Relaxed structures: I-43d Cu15Si4(110) on Cmcm HfGe2(010)

2 cells of Cu15Si4(110) on 9 of HfGe2(010), with [1-1-1] along [201]; the film is strained by +1.8% and −4.1% in the plane and +1.4% along its normal. The learned potential PET-MAD placed the film on the substrate, for up to three pairs of terminations. DFT then relaxed up to 6 Å on each side of the interface, with the rest of the substrate held and the rest of the film rigid, and the same atoms of each slab alone.

The interface (120 Cu, 72 Ge, 36 Hf and 32 Si atoms), relaxed in r2SCAN+rVV10:
260
Lattice="3.7328 7.5595 0 -14.9311 3.7797 0 0 0 40.32" pbc="T T F"
Ge -6.533 1.896 6.506
Ge -2.8 1.896 6.506
Ge 0.933 1.896 6.506
Ge -12.128 3.79 6.526
Ge -8.396 3.79 6.526
Ge -4.663 3.79 6.526
Ge -0.93 3.79 6.526
Ge -10.266 5.676 6.506
Ge -6.533 5.676 6.506
Ge -2.8 5.676 6.506
Ge 0.933 5.676 6.506
Ge -12.128 7.57 6.526
Ge -8.396 7.57 6.526
Ge -4.663 7.57 6.526
Ge -0.93 7.57 6.526
Ge 2.803 7.57 6.526
Ge -10.266 9.456 6.506
Ge -6.533 9.456 6.506
Hf -4.666 1.889 8.814
Hf -0.933 1.889 8.814
Hf -12.132 5.669 8.814
Hf -8.399 5.669 8.814
Hf -4.666 5.669 8.814
Hf -0.933 5.669 8.814
Hf 2.8 5.669 8.814
Hf -8.399 9.449 8.814
Hf -4.666 9.449 8.814
Ge -13.998 3.778 9.175
Ge -10.265 3.778 9.175
Ge -6.532 3.778 9.175
Ge -2.8 3.778 9.175
Ge 0.933 3.778 9.175
Ge -10.265 7.558 9.175
Ge -6.532 7.558 9.175
Ge -2.8 7.558 9.175
Ge 0.933 7.558 9.175
Ge -12.132 3.78 11.069
Ge -8.399 3.78 11.069
Ge -4.666 3.78 11.069
Ge -0.933 3.78 11.069
Ge -12.132 7.559 11.069
Ge -8.399 7.559 11.069
Ge -4.666 7.559 11.069
Ge -0.933 7.559 11.069
Ge 2.8 7.559 11.069
Hf -6.532 1.89 11.765
Hf -2.8 1.89 11.765
Hf 0.933 1.89 11.765
Hf -10.265 5.67 11.765
Hf -6.532 5.67 11.765
Hf -2.8 5.67 11.765
Hf 0.933 5.67 11.765
Hf -10.265 9.449 11.765
Hf -6.532 9.449 11.765
Ge -4.666 1.89 13.923
Ge -0.933 1.89 13.923
Ge -13.998 3.78 13.914
Ge -10.265 3.78 13.914
Ge -6.532 3.78 13.914
Ge -2.8 3.78 13.914
Ge 0.933 3.78 13.914
Ge -12.132 5.67 13.923
Ge -8.399 5.67 13.923
Ge -4.666 5.67 13.923
Ge -0.933 5.67 13.923
Ge 2.8 5.67 13.923
Ge -10.265 7.559 13.914
Ge -6.532 7.559 13.914
Ge -2.8 7.559 13.914
Ge 0.933 7.559 13.914
Ge -8.399 9.449 13.923
Ge -4.666 9.449 13.923
Hf -4.666 3.753 16.041
Hf -0.935 3.794 16.038
Hf -4.703 7.583 16.04
Hf 2.829 7.557 16.037
Hf -12.153 3.822 16.078
Hf -8.396 3.809 16.088
Hf -12.128 7.506 16.084
Hf -8.376 7.523 16.093
Hf -0.931 7.564 16.054
Ge -10.245 9.426 16.602
Ge -6.508 1.894 16.729
Ge 0.934 5.645 16.662
Ge -6.563 9.476 16.665
Ge -2.903 5.675 16.824
Ge -2.727 1.914 16.873
Ge -10.257 5.662 16.94
Ge 0.839 1.889 17.039
Ge -6.454 5.674 17.073
Ge -12.077 9.429 18.383
Ge -4.708 9.434 18.422
Ge -0.909 5.671 18.521
Ge -8.447 9.457 18.457
Ge -4.672 1.841 18.767
Ge -12.143 5.677 18.758
Ge -8.427 5.708 18.796
Hf 1.08 7.553 18.816
Hf -2.872 3.838 18.948
Hf -2.882 7.485 18.917
Hf -6.574 3.709 19.125
Hf 0.918 3.816 19.097
Hf -10.332 3.694 19.215
Hf -14.075 3.785 19.242
Hf -10.274 7.637 19.191
Hf -6.521 7.66 19.283
Ge -4.755 5.667 19.465
Ge -1.04 2 19.672
Cu 2.688 5.555 20.84
Cu 0.066 6.106 20.831
Cu -8.506 4.537 20.933
Cu -2.363 9.04 20.942
Cu -8.439 9.44 20.896
Cu -3.355 1.301 20.96
Cu -12.108 6.802 20.987
Si -2.528 5.889 21.162
Cu -8.461 7.025 21.153
Si -4.71 9.695 21.177
Si -12.145 4.251 21.267
Cu 0.794 1.703 21.47
Cu -4.331 7.388 21.536
Cu -2.598 3.54 21.554
Si -6.458 5.941 21.555
Si 2.465 7.841 21.611
Si 0.76 4.068 21.837
Cu -6.466 3.639 21.902
Si -10.342 8.127 22.115
Cu -10.375 10.563 22.103
Cu -10.293 3.218 22.221
Cu -10.331 5.71 22.303
Cu -1.112 7.562 22.437
Cu -4.478 5.001 22.466
Cu -6.48 8.273 22.453
Si -4.618 2.425 22.557
Cu -1.121 5.105 22.819
Cu -0.822 2.571 22.994
Cu 1.467 6.142 23.021
Cu -8.117 4.655 23.275
Cu -12.47 7.136 23.332
Cu -3.248 9.101 23.27
Cu -2.799 1.065 23.48
Cu -8.554 9.531 23.489
Cu -12.146 4.538 23.604
Cu -2.916 6.51 23.633
Cu -8.49 7.069 23.568
Cu -3.063 3.577 23.906
Cu -0.605 0.257 24.027
Cu -6.238 6.049 24.029
Cu -9.103 2.43 24.221
Cu -11.17 9.206 24.178
Cu -5.712 3.619 24.332
Cu 0.46 4.337 24.383
Si -0.42 6.651 24.611
Cu -4.929 1.323 24.715
Si -9.894 4.701 24.654
Cu -10.562 6.925 24.732
Cu -4.647 7.734 24.841
Cu 0.963 2.008 24.864
Si -6.992 8.166 25.036
Si -1.433 2.423 25.245
Si -4.222 5.308 25.203
Si -9.828 10.941 25.156
Cu -1.778 4.861 25.506
Cu -11.194 2.907 25.573
Cu -7.726 4.098 25.644
Cu 1.72 6.128 25.579
Si -7.01 1.892 25.757
Si -12.591 7.603 25.791
Cu -11.861 5.192 26.013
Cu -8.441 6.368 25.979
Cu -2.491 7.111 26.011
Cu -9.139 8.734 26.004
Cu 0.806 8.294 26.069
Cu -3.486 3.169 26.238
Cu -0.271 0.734 26.531
Cu -5.87 6.403 26.531
Cu 0.014 3.66 26.682
Cu -5.586 9.329 26.682
Cu -5.653 3.899 26.895
Cu -11.252 9.568 26.895
Cu -9.665 4.435 27.049
Cu -0.333 6.325 27.049
Cu -5.174 1.426 27.23
Cu -10.773 7.096 27.23
Cu -13.151 3.553 27.537
Cu -3.819 5.443 27.537
Cu -1.806 2.122 27.751
Cu -13.286 6.041 27.763
Cu -7.406 7.792 27.751
Cu -3.954 7.931 27.763
Si -7.424 5.223 27.966
Si 1.908 7.113 27.966
Cu -7.532 2.813 28.066
Cu 1.8 4.703 28.066
Cu -1.717 4.511 28.238
Cu -7.316 10.18 28.238
Si -3.901 3.129 28.567
Si -11.367 5.018 28.625
Si -2.035 6.908 28.625
Si -9.5 8.798 28.567
Cu -9.2 6.397 28.958
Cu 0.132 8.287 28.958
Cu -0.095 0.906 29.11
Cu -5.694 6.576 29.11
Si 0.056 3.332 29.18
Si -5.543 9.002 29.18
Cu -9.217 4.005 29.427
Cu -5.872 4.138 29.431
Cu 0.115 5.894 29.427
Cu -11.471 9.807 29.431
Cu -5.688 1.66 29.712
Cu -11.287 7.329 29.712
Cu -12.64 3.32 29.939
Cu -3.308 5.21 29.939
Cu -2.203 2.485 30.146
Cu -7.802 8.155 30.146
Cu -13.091 5.751 30.214
Cu -3.759 7.641 30.214
Cu -7.514 5.524 30.531
Cu 1.818 7.413 30.531
Cu -7.771 2.557 30.709
Cu 1.561 4.447 30.709
Cu -10.88 5.055 30.924
Cu -1.548 6.945 30.924
Cu -4.325 3.289 31.048
Cu -1.067 4.51 31.033
Cu -9.925 8.959 31.048
Cu -6.666 10.18 31.033
Si -14.474 3.783 31.35
Si -5.142 5.673 31.35
Cu -0.188 2.276 31.431
Cu -5.787 7.945 31.431
Cu -3.703 1.045 31.85
Cu -9.302 6.715 31.85
Si -5.99 1.534 32.151
Si -11.589 7.203 32.151
Cu -6.464 3.918 32.314
Si -8.834 4.298 32.253
Cu 2.868 5.808 32.314
Si 0.498 6.188 32.253
Cu -12.378 3.172 32.478
Cu -3.046 5.062 32.478
Si -2.228 2.833 32.643
Si -7.827 8.503 32.643
Cu -13.105 5.464 32.743
Cu -3.773 7.354 32.743
Cu -1.599 0.527 32.872
Cu -7.198 6.197 32.872
Cu -8.004 2.166 33.156
Cu 1.328 4.056 33.156
Cu -10.776 5.168 33.297
Cu -1.445 7.058 33.297
Cu -4.453 3.009 33.41
Cu -10.053 8.678 33.41
Cu -10.262 2.775 33.529
Cu -0.93 4.664 33.529
Cu -5.068 5.481 33.732
Cu -10.667 11.15 33.732
Cu -0.252 2.297 33.886
Cu -5.851 7.967 33.886

The strained slab of I-43d Cu15Si4(110) alone (120 Cu and 32 Si atoms), relaxed in r2SCAN+rVV10:
152
Lattice="3.7328 7.5595 0 -14.9311 3.7797 0 0 0 25.92" pbc="T T F"
Cu -8.763 4.468 6.497
Cu 0.575 6.361 6.496
Cu -12 6.72 6.517
Cu -2.672 8.609 6.517
Cu -3.092 1.296 6.589
Cu -8.692 6.965 6.59
Si -11.982 4.325 6.678
Si -2.655 6.214 6.681
Cu -2.824 3.803 6.803
Cu -8.425 9.473 6.801
Cu -6.557 3.5 6.983
Cu -12.154 9.171 6.983
Si 0.816 4.009 7.197
Si -6.755 5.922 7.168
Si 2.578 7.813 7.167
Si -4.786 9.678 7.201
Cu -13.934 5.435 7.374
Cu -4.599 7.327 7.395
Si -4.682 2.439 7.794
Cu -4.692 4.952 7.805
Si -10.28 8.108 7.795
Cu -10.29 10.624 7.806
Cu -10.403 3.221 7.981
Cu -1.067 5.112 7.975
Cu -10.371 5.687 7.985
Cu -1.039 7.577 7.983
Cu -1.062 2.588 8.116
Cu -6.666 8.257 8.113
Cu -7.977 4.357 8.771
Cu 1.356 6.247 8.77
Cu -12.477 7.158 8.867
Cu -3.143 9.048 8.868
Cu -2.838 1.144 9.069
Cu -12.213 4.456 9.128
Cu -2.876 6.341 9.131
Cu -8.439 6.813 9.071
Cu -3.102 3.656 9.269
Cu -8.701 9.327 9.268
Cu -0.626 0.341 9.557
Cu -6.227 6.01 9.557
Cu -9.046 2.345 9.769
Cu -5.699 3.583 9.753
Cu 0.286 4.235 9.768
Cu -11.298 9.253 9.752
Si -9.838 4.716 10.15
Si -0.506 6.606 10.149
Cu -4.897 1.345 10.247
Cu -10.497 7.015 10.247
Cu 0.97 2.002 10.363
Cu -4.629 7.67 10.359
Si -1.425 2.441 10.622
Si -7.024 8.111 10.621
Si -4.252 5.258 10.719
Si -9.851 10.929 10.719
Cu -11.161 2.921 11.065
Cu -1.829 4.811 11.066
Cu -7.716 4.098 11.193
Cu 1.616 5.988 11.193
Si -7.007 1.879 11.281
Si -12.606 7.55 11.281
Cu -11.836 5.2 11.505
Cu -2.504 7.09 11.506
Cu -8.486 6.365 11.572
Cu 0.846 8.255 11.571
Cu -3.509 3.101 11.678
Cu -9.108 8.771 11.677
Cu -0.283 0.718 12.043
Cu -5.883 6.388 12.043
Cu 0.001 3.644 12.193
Cu -5.598 9.313 12.193
Cu -5.666 3.883 12.406
Cu -11.265 9.553 12.406
Cu -9.677 4.419 12.56
Cu -0.345 6.309 12.56
Cu -5.186 1.41 12.741
Cu -10.785 7.08 12.741
Cu -13.164 3.538 13.048
Cu -3.832 5.428 13.048
Cu -1.819 2.106 13.262
Cu -13.298 6.025 13.274
Cu -7.418 7.776 13.262
Cu -3.966 7.915 13.274
Si -7.436 5.207 13.478
Si 1.896 7.097 13.478
Cu -7.544 2.798 13.577
Cu 1.788 4.688 13.577
Cu -1.729 4.495 13.749
Cu -7.329 10.165 13.749
Si -3.913 3.113 14.079
Si -11.379 5.003 14.137
Si -2.047 6.893 14.137
Si -9.512 8.782 14.079
Cu -9.212 6.381 14.47
Cu 0.12 8.271 14.47
Cu -0.108 0.89 14.621
Cu -5.707 6.56 14.621
Si 0.044 3.316 14.692
Si -5.555 8.986 14.692
Cu -9.229 3.989 14.938
Cu -5.885 4.122 14.942
Cu 0.103 5.879 14.938
Cu -11.484 9.791 14.942
Cu -5.7 1.644 15.223
Cu -11.299 7.314 15.223
Cu -12.652 3.304 15.45
Cu -3.32 5.194 15.45
Cu -2.215 2.469 15.657
Cu -13.104 5.735 15.725
Cu -3.772 7.625 15.725
Cu -7.814 8.139 15.657
Cu -7.526 5.508 16.043
Cu 1.806 7.398 16.043
Cu -7.783 2.541 16.22
Cu 1.549 4.431 16.22
Cu -10.892 5.04 16.435
Cu -1.56 6.929 16.435
Cu -1.079 4.495 16.544
Cu -6.678 10.164 16.544
Cu -4.338 3.273 16.56
Cu -9.937 8.943 16.56
Cu -0.201 2.26 16.942
Si -14.486 3.768 16.861
Si -5.154 5.657 16.861
Cu -5.8 7.929 16.942
Cu -3.715 1.029 17.362
Cu -9.314 6.699 17.362
Si -11.601 7.188 17.662
Si -2.269 9.077 17.662
Cu -6.477 3.902 17.825
Si -8.846 4.283 17.765
Cu 2.855 5.792 17.825
Si 0.485 6.173 17.765
Cu -12.39 3.156 17.99
Cu -3.059 5.046 17.99
Si -2.24 2.817 18.154
Si -7.839 8.487 18.154
Cu -13.117 5.448 18.254
Cu -3.785 7.338 18.254
Cu -1.611 0.511 18.383
Cu -7.211 6.181 18.383
Cu -8.016 2.15 18.668
Cu 1.316 4.04 18.668
Cu -10.789 5.153 18.809
Cu -1.457 7.043 18.809
Cu -4.466 2.993 18.921
Cu -10.065 8.662 18.921
Cu -10.274 2.759 19.04
Cu -0.942 4.649 19.04
Cu -5.08 5.465 19.243
Cu -10.68 11.135 19.243
Cu -0.264 2.282 19.397
Cu -5.863 7.951 19.397
